Relaxed structures: P63/mmc Sc2O2S(0001) on I-42d AgInTe2(110)

11 cells of Sc2O2S(0001) on 2 of AgInTe2(110), with [5-4-10] along [1-10]; the film is strained by +1.9% and −3.5% in the plane and +0.7% along its normal. The learned potential PET-MAD placed the film on the substrate, for up to three pairs of terminations. DFT then relaxed up to 6 Å on each side of the interface, with the rest of the substrate held and the rest of the film rigid, and the same atoms of each slab alone.

The interface (20 Ag, 20 In, 66 O, 33 S, 66 Sc and 40 Te atoms), relaxed in r2SCAN+rVV10:
245
Lattice="5.3875 7.4418 0 -10.2796 7.4418 0 0 0 56" pbc="T T F"
Te -1.247 6.55 7.368
Te -3.693 13.991 7.368
Te -6.416 10.289 7.869
Te 1.418 10.289 7.869
In -1.621 4.16 8.566
Ag -6.917 7.601 8.619
Ag 0.917 7.601 8.619
In -4.067 11.602 8.566
Ag -2.165 7.15 9.889
Ag -4.611 14.591 9.889
Te 0.016 2.611 10.197
In 2.587 3.719 10.191
Te -4.969 6.512 10.2
Te 2.864 6.512 10.2
Te -2.43 10.053 10.197
In 0.141 11.161 10.191
Ag -1.223 3.721 12.443
Te -1.173 6.496 12.423
In -6.363 7.442 12.443
In 1.471 7.442 12.443
Ag -3.669 11.163 12.443
Te -3.619 13.938 12.423
Te -3.843 2.807 12.462
Te -6.289 10.248 12.462
In 0 0 14.739
Te 0.073 2.807 14.72
Ag -5.14 3.721 14.739
Ag 2.694 3.721 14.739
In -2.446 7.442 14.739
Te -2.373 10.248 14.72
Te -5.089 6.496 14.759
Te 2.744 6.496 14.759
In -1.223 3.721 17.036
Ag -6.363 7.442 17.036
Ag 1.471 7.442 17.036
Te -6.312 10.217 17.017
Te 1.521 10.217 17.017
In -3.669 11.163 17.036
Te -8.983 6.527 17.056
Te -1.15 6.528 17.056
Ag 0 0 19.333
In -5.14 3.721 19.333
In 2.694 3.721 19.333
Te -5.066 6.527 19.313
Te 2.767 6.527 19.313
Ag -2.446 7.442 19.333
Te 0.05 2.775 19.353
Te -2.396 10.217 19.353
Te -3.843 2.807 21.649
Ag -1.223 3.721 21.63
Te -1.173 6.496 21.61
In -6.363 7.442 21.63
In 1.471 7.442 21.63
Te -6.289 10.248 21.649
Ag -3.669 11.163 21.63
Te -3.619 13.938 21.61
In 0 0 23.927
Te 0.073 2.807 23.907
Ag -5.14 3.721 23.927
Ag 2.694 3.721 23.927
Te -5.089 6.496 23.946
Te 2.744 6.496 23.946
In -2.446 7.442 23.927
Te -2.373 10.248 23.907
In -1.355 3.717 26.159
Te -8.939 6.529 26.228
Te -1.052 6.502 26.151
Te -6.269 10.137 26.163
In -3.638 11.162 26.236
Ag -6.26 7.326 26.3
Ag 1.614 7.501 26.257
Te 1.394 10.262 26.373
In 2.411 4.227 27.793
Ag -3.043 7.239 27.811
Ag -0.41 0.347 27.9
Te 0.013 3.001 28.495
Te -2.526 9.916 28.456
Te 2.628 6.756 28.697
In -0.042 11.198 28.695
Te -5.407 6.473 28.765
O 0.239 11.059 30.903
O -1.938 4.786 31.323
O -0.89 8.114 31.315
O 2.498 8.83 31.341
O -6.554 10.285 31.323
O 0.4 2.072 31.409
O 1.399 5.432 31.402
O -7.62 6.962 31.38
O -4.179 7.689 31.431
O -3.192 10.968 31.432
O -5.482 13.598 31.39
Sc -3.328 3.342 31.865
Sc -0.061 4.104 31.887
Sc 3.31 4.813 31.928
Sc -5.72 6.45 31.882
Sc -2.347 6.791 31.909
Sc 1.005 7.457 31.861
Sc 4.355 8.139 31.939
Sc -4.646 9.648 31.945
Sc -1.323 10.097 31.863
Sc -8.014 8.928 31.957
Sc -3.611 12.952 31.962
S -3.851 5.47 33.609
S -1.675 12.278 33.631
S -1.486 2.773 33.717
S 1.851 3.465 33.732
S -0.472 6.158 33.699
S 2.871 6.836 33.714
S -6.114 8.248 33.712
S -2.757 8.88 33.734
S 0.561 9.537 33.669
S -5.087 11.596 33.737
S -9.446 7.522 33.752
Sc -3.366 3.435 35.489
Sc -0.034 4.12 35.498
Sc 3.31 4.795 35.51
Sc -5.674 6.142 35.492
Sc -2.341 6.829 35.486
Sc 0.995 7.495 35.496
Sc 4.335 8.178 35.507
Sc -7.998 8.863 35.515
Sc -4.64 9.541 35.509
Sc -1.308 10.206 35.491
Sc -3.624 12.924 35.502
O 0.398 2.125 36.04
O -5.244 4.152 36.019
O -1.93 4.831 36.016
O 1.421 5.505 36.032
O -7.55 6.854 36.025
O -4.225 7.526 36.018
O -0.885 8.207 36.027
O 2.441 8.887 36.026
O -6.532 10.238 36.037
O -3.184 10.93 36.024
O -5.512 13.621 36.038
O -3.363 3.405 37.66
O -0.025 4.081 37.66
O 3.313 4.758 37.66
O -5.677 6.111 37.66
O -2.339 6.787 37.66
O 1 7.464 37.66
O 4.338 8.141 37.66
O -7.991 8.817 37.66
O -4.653 9.494 37.66
O -1.314 10.17 37.66
O -3.628 12.876 37.66
Sc 0.404 2.083 38.192
Sc -5.248 4.112 38.192
Sc -1.91 4.789 38.192
Sc 1.429 5.465 38.192
Sc -7.562 6.818 38.192
Sc -4.223 7.495 38.192
Sc -0.885 8.171 38.192
Sc 2.453 8.848 38.192
Sc -6.537 10.201 38.192
Sc -3.199 10.877 38.192
Sc -5.513 13.584 38.192
S -1.479 2.745 39.993
S 1.86 3.421 39.993
S -3.792 5.451 39.993
S -0.454 6.128 39.993
S 2.884 6.804 39.993
S -9.444 7.481 39.993
S -6.106 8.157 39.993
S -2.768 8.834 39.993
S 0.571 9.51 39.993
S -5.081 11.54 39.993
S -1.743 12.216 39.993
Sc 0.405 2.085 41.795
Sc -5.247 4.115 41.795
Sc -1.909 4.791 41.795
Sc 1.43 5.468 41.795
Sc -7.561 6.821 41.795
Sc -4.222 7.497 41.795
Sc -0.884 8.174 41.795
Sc 2.454 8.85 41.795
Sc -6.536 10.204 41.795
Sc -3.198 10.88 41.795
Sc -5.512 13.586 41.795
O -3.363 3.406 42.328
O -0.025 4.082 42.328
O 3.313 4.759 42.328
O -5.677 6.112 42.328
O -2.339 6.789 42.328
O 1 7.465 42.328
O 4.338 8.142 42.328
O -7.991 8.818 42.328
O -4.652 9.495 42.328
O -1.314 10.171 42.328
O -3.628 12.877 42.328
O 0.404 2.122 43.96
O -5.248 4.152 43.96
O -1.91 4.829 43.96
O 1.428 5.505 43.96
O -7.562 6.858 43.96
O -4.224 7.535 43.96
O -0.886 8.211 43.96
O 2.453 8.888 43.96
O -6.538 10.241 43.96
O -3.199 10.917 43.96
O -5.513 13.623 43.96
Sc -3.364 3.444 44.483
Sc -0.026 4.121 44.483
Sc 3.313 4.798 44.483
Sc -5.678 6.151 44.483
Sc -2.339 6.827 44.483
Sc 0.999 7.504 44.483
Sc 4.337 8.18 44.483
Sc -7.991 8.857 44.483
Sc -4.653 9.533 44.483
Sc -1.315 10.21 44.483
Sc -3.629 12.916 44.483
S -1.48 2.784 46.282
S 1.859 3.461 46.282
S -3.793 5.49 46.282
S -0.455 6.167 46.282
S 2.883 6.843 46.282
S -9.445 7.52 46.282
S -6.107 8.196 46.282
S -2.769 8.873 46.282
S 0.57 9.549 46.282
S -5.082 11.579 46.282
S -1.744 12.255 46.282
Sc -3.365 3.449 48.073
Sc -0.027 4.125 48.073
Sc 3.312 4.802 48.073
Sc -5.679 6.155 48.073
Sc -2.341 6.831 48.073
Sc 0.998 7.508 48.073
Sc 4.336 8.184 48.073
Sc -7.993 8.861 48.073
Sc -4.654 9.537 48.073
Sc -1.316 10.214 48.073
Sc -3.63 12.92 48.073
O 0.404 2.108 48.659
O -5.248 4.138 48.659
O -1.909 4.814 48.659
O 1.429 5.491 48.659
O -7.561 6.844 48.659
O -4.223 7.521 48.659
O -0.885 8.197 48.659
O 2.454 8.873 48.659
O -6.537 10.227 48.659
O -3.198 10.903 48.659
O -5.512 13.609 48.659

The strained slab of P63/mmc Sc2O2S(0001) alone (66 O, 33 S and 66 Sc atoms), relaxed in r2SCAN+rVV10:
165
Lattice="5.3875 7.4418 0 -10.2796 7.4418 0 0 0 30.72" pbc="T T F"
O 0.405 2.105 6.696
O -5.247 4.135 6.696
O -1.908 4.812 6.695
O 1.43 5.488 6.696
O -7.56 6.841 6.696
O -4.222 7.518 6.696
O -0.884 8.194 6.695
O 2.455 8.871 6.695
O -6.536 10.224 6.696
O -3.197 10.9 6.696
O -5.511 13.606 6.696
Sc -3.364 3.451 7.276
Sc -0.026 4.127 7.276
Sc 3.313 4.804 7.275
Sc -5.678 6.157 7.275
Sc -2.34 6.833 7.275
Sc 0.999 7.51 7.275
Sc 4.337 8.186 7.275
Sc -7.992 8.863 7.276
Sc -4.653 9.539 7.276
Sc -1.315 10.216 7.275
Sc -3.628 12.922 7.275
S -1.481 2.78 9.067
S 1.857 3.456 9.067
S -3.795 5.486 9.067
S -0.456 6.162 9.067
S 2.882 6.839 9.067
S -9.447 7.515 9.067
S -6.108 8.192 9.067
S -2.77 8.868 9.067
S 0.568 9.545 9.067
S -5.084 11.575 9.067
S -1.745 12.251 9.067
Sc -3.362 3.436 10.868
Sc -0.024 4.112 10.868
Sc 3.315 4.789 10.867
Sc -5.676 6.142 10.868
Sc -2.337 6.819 10.868
Sc 1.001 7.495 10.867
Sc 4.339 8.171 10.867
Sc -7.989 8.848 10.868
Sc -4.651 9.525 10.868
Sc -1.313 10.201 10.868
Sc -3.626 12.907 10.868
O 0.405 2.115 11.394
O -5.247 4.144 11.394
O -1.908 4.821 11.394
O 1.43 5.497 11.394
O -7.561 6.85 11.394
O -4.222 7.527 11.394
O -0.884 8.203 11.394
O 2.455 8.88 11.394
O -6.536 10.233 11.394
O -3.197 10.909 11.394
O -5.511 13.616 11.394
O -3.361 3.398 13.026
O -0.023 4.075 13.026
O 3.316 4.751 13.026
O -5.675 6.104 13.026
O -2.336 6.781 13.026
O 1.002 7.457 13.026
O 4.34 8.134 13.026
O -7.989 8.81 13.026
O -4.65 9.487 13.026
O -1.312 10.163 13.026
O -3.626 12.87 13.026
Sc 0.406 2.076 13.558
Sc -5.246 4.105 13.558
Sc -1.907 4.782 13.558
Sc 1.431 5.458 13.558
Sc -7.559 6.811 13.558
Sc -4.221 7.488 13.558
Sc -0.883 8.165 13.558
Sc 2.456 8.841 13.558
Sc -6.535 10.194 13.558
Sc -3.197 10.871 13.558
Sc -5.51 13.577 13.558
S -1.476 2.738 15.36
S 1.862 3.415 15.36
S -3.79 5.444 15.36
S -0.452 6.121 15.36
S 2.887 6.797 15.36
S -9.442 7.474 15.36
S -6.104 8.15 15.36
S -2.765 8.827 15.36
S 0.573 9.503 15.36
S -5.079 11.533 15.36
S -1.741 12.21 15.36
Sc 0.407 2.078 17.162
Sc -5.245 4.108 17.162
Sc -1.906 4.784 17.162
Sc 1.432 5.461 17.162
Sc -7.558 6.814 17.162
Sc -4.22 7.491 17.162
Sc -0.882 8.167 17.162
Sc 2.457 8.844 17.162
Sc -6.534 10.197 17.162
Sc -3.196 10.873 17.162
Sc -5.509 13.579 17.162
O -3.361 3.399 17.694
O -0.023 4.076 17.694
O 3.316 4.752 17.694
O -5.675 6.105 17.694
O -2.336 6.782 17.694
O 1.002 7.458 17.694
O 4.34 8.135 17.694
O -7.988 8.812 17.694
O -4.65 9.488 17.694
O -1.312 10.165 17.694
O -3.625 12.871 17.694
O 0.406 2.116 19.326
O -5.246 4.145 19.326
O -1.908 4.822 19.326
O 1.431 5.498 19.326
O -7.56 6.851 19.326
O -4.221 7.528 19.326
O -0.883 8.204 19.326
O 2.455 8.881 19.326
O -6.535 10.234 19.326
O -3.197 10.911 19.326
O -5.511 13.617 19.326
Sc -3.362 3.438 19.849
Sc -0.023 4.114 19.849
Sc 3.315 4.791 19.849
Sc -5.676 6.144 19.849
Sc -2.337 6.82 19.849
Sc 1.001 7.497 19.849
Sc 4.34 8.173 19.849
Sc -7.989 8.85 19.849
Sc -4.651 9.526 19.849
Sc -1.313 10.203 19.849
Sc -3.626 12.909 19.849
S -1.477 2.777 21.648
S 1.861 3.454 21.648
S -3.791 5.483 21.648
S -0.453 6.16 21.648
S 2.886 6.836 21.648
S -9.443 7.513 21.648
S -6.105 8.19 21.648
S -2.766 8.866 21.648
S 0.572 9.543 21.648
S -5.08 11.572 21.648
S -1.742 12.249 21.648
Sc -3.363 3.442 23.44
Sc -0.025 4.119 23.44
Sc 3.314 4.795 23.44
Sc -5.677 6.148 23.44
Sc -2.338 6.825 23.44
Sc 1 7.501 23.44
Sc 4.338 8.178 23.44
Sc -7.99 8.854 23.44
Sc -4.652 9.531 23.44
Sc -1.314 10.207 23.44
Sc -3.627 12.913 23.44
O 0.407 2.101 24.026
O -5.245 4.131 24.026
O -1.907 4.808 24.026
O 1.431 5.484 24.026
O -7.559 6.837 24.026
O -4.221 7.514 24.026
O -0.882 8.19 24.026
O 2.456 8.867 24.026
O -6.535 10.22 24.026
O -3.196 10.896 24.026
O -5.51 13.603 24.026
